Relaxed structures: GaAs0.5P0.5/Zn0.75Mg0.25S0.25Se0.75 on Ge(110)

Each layer is strained to the substrate's lattice, and an alloy is one quasirandom cell.

A superlattice of the two layers (As16Ga32Mg8P16S8Se24Zn24), relaxed in r2SCAN:
128
Lattice="7.9903 0 0 0 11.3 0 0 0 31.4853" pbc="T T T"
As 2.012 4.344 1.003
As 5.977 4.315 0.983
As 2.009 9.914 0.962
P 5.983 9.914 1.007
Ga -0.001 5.698 1.101
Ga 3.995 5.726 1.121
Ga 7.939 11.243 1.051
Ga 4.048 11.281 1.087
P 4.01 1.48 2.923
As 7.98 1.486 2.933
Ga 2.05 2.864 2.927
P 7.972 7.187 2.935
Ga 5.944 2.899 2.971
P 4.014 7.197 2.966
Ga 1.997 8.514 2.97
Ga 5.994 8.559 2.952
Ga 3.996 0.029 4.813
Ga 7.94 5.724 4.812
As 2.013 4.35 4.864
P 5.977 4.35 4.856
Ga 4.045 5.773 4.877
P 2.013 9.954 4.858
P 5.98 9.963 4.871
Ga 0.002 11.28 4.863
As 4.01 1.486 6.79
As 7.977 1.484 6.796
Ga 1.999 2.902 6.819
Ga 5.992 2.949 6.767
P 4.013 7.183 6.802
As 7.978 7.182 6.79
Ga 2.051 8.552 6.771
Ga 5.944 8.597 6.818
Ga 7.936 0.03 8.76
Ga 4.049 0.072 8.794
As 2.013 4.36 8.774
As 5.98 4.358 8.776
Ga -0.001 5.779 8.8
Ga 3.999 5.822 8.755
As 2.011 9.961 8.781
P 5.979 9.958 8.775
P 4.013 1.479 10.697
As 7.978 1.485 10.717
Ga 2.055 2.852 10.696
P 4.012 7.183 10.704
P 7.976 7.182 10.709
Ga 5.991 8.556 10.706
Ga 5.941 2.902 10.755
Ga 2.001 8.508 10.764
Ga 3.998 0.054 12.594
As 2.012 4.362 12.614
P 5.978 4.358 12.64
Ga 7.941 5.726 12.58
Ga 4.044 5.788 12.631
P 5.979 9.973 12.628
P 2.016 9.965 12.652
Ga 0.002 11.287 12.65
Ga 1.999 2.82 14.488
Ga 5.994 2.853 14.472
Ga 2.022 8.493 14.508
Ga 5.973 8.508 14.49
As 4.006 1.445 14.593
As 7.984 1.425 14.617
As 7.98 7.128 14.578
P 4.01 7.174 14.564
Zn 4.018 5.722 16.39
Se 5.997 4.224 16.546
Se 2.003 4.283 16.476
Zn 7.976 5.722 16.535
S 1.907 9.763 16.544
S 6.074 9.754 16.529
Zn 7.968 11.22 16.518
Mg 4.001 11.08 16.561
S 7.926 1.312 18.443
Zn 6.063 8.349 18.435
Mg 1.929 2.714 18.465
Zn 6.039 2.711 18.5
Se 4.001 7.02 18.466
S 7.987 7.011 18.514
Zn 1.929 8.354 18.453
Se 4.04 1.309 18.574
Se 1.98 4.289 20.443
Zn 7.968 5.682 20.448
Mg 7.964 11.242 20.437
Se 6.017 4.184 20.479
Zn 4.022 5.634 20.482
Se 5.968 9.71 20.474
Se 2.025 9.752 20.479
Zn 4.021 11.162 20.522
Se 4.054 1.287 22.5
Mg 2.006 2.785 22.469
Zn 6.012 2.762 22.491
Se 4.002 7.023 22.514
Se 7.982 7.003 22.512
Zn 1.977 8.422 22.549
Se 7.957 1.293 22.567
Zn 6.012 8.42 22.554
Se 6.004 4.171 24.495
Se 1.985 4.27 24.492
Zn 4.018 5.593 24.493
S 6.073 9.722 24.504
S 1.909 9.751 24.492
Mg 4.01 11.035 24.52
Zn 7.963 11.119 24.53
Zn 7.966 5.645 24.55
S 7.926 1.29 26.379
Zn 1.923 8.357 26.389
Zn 6.062 8.352 26.407
Se 4.039 1.29 26.53
Mg 1.924 2.7 26.453
Zn 6.041 2.695 26.451
Se 4 7.026 26.453
S 7.982 7.009 26.463
Se 6.019 4.176 28.422
Se 1.971 4.285 28.424
Zn 7.96 5.687 28.414
Se 2.016 9.748 28.409
Mg 7.952 11.231 28.384
Zn 4.024 5.609 28.454
Se 5.969 9.69 28.452
Zn 4.024 11.128 28.481
Se 4.07 1.296 30.466
Se 7.919 1.353 30.492
Mg 2.011 2.81 30.47
Zn 5.982 2.883 30.524
Se 4.012 7.026 30.487
Se 7.971 7.047 30.481
Zn 2.005 8.468 30.508
Zn 5.983 8.52 30.616
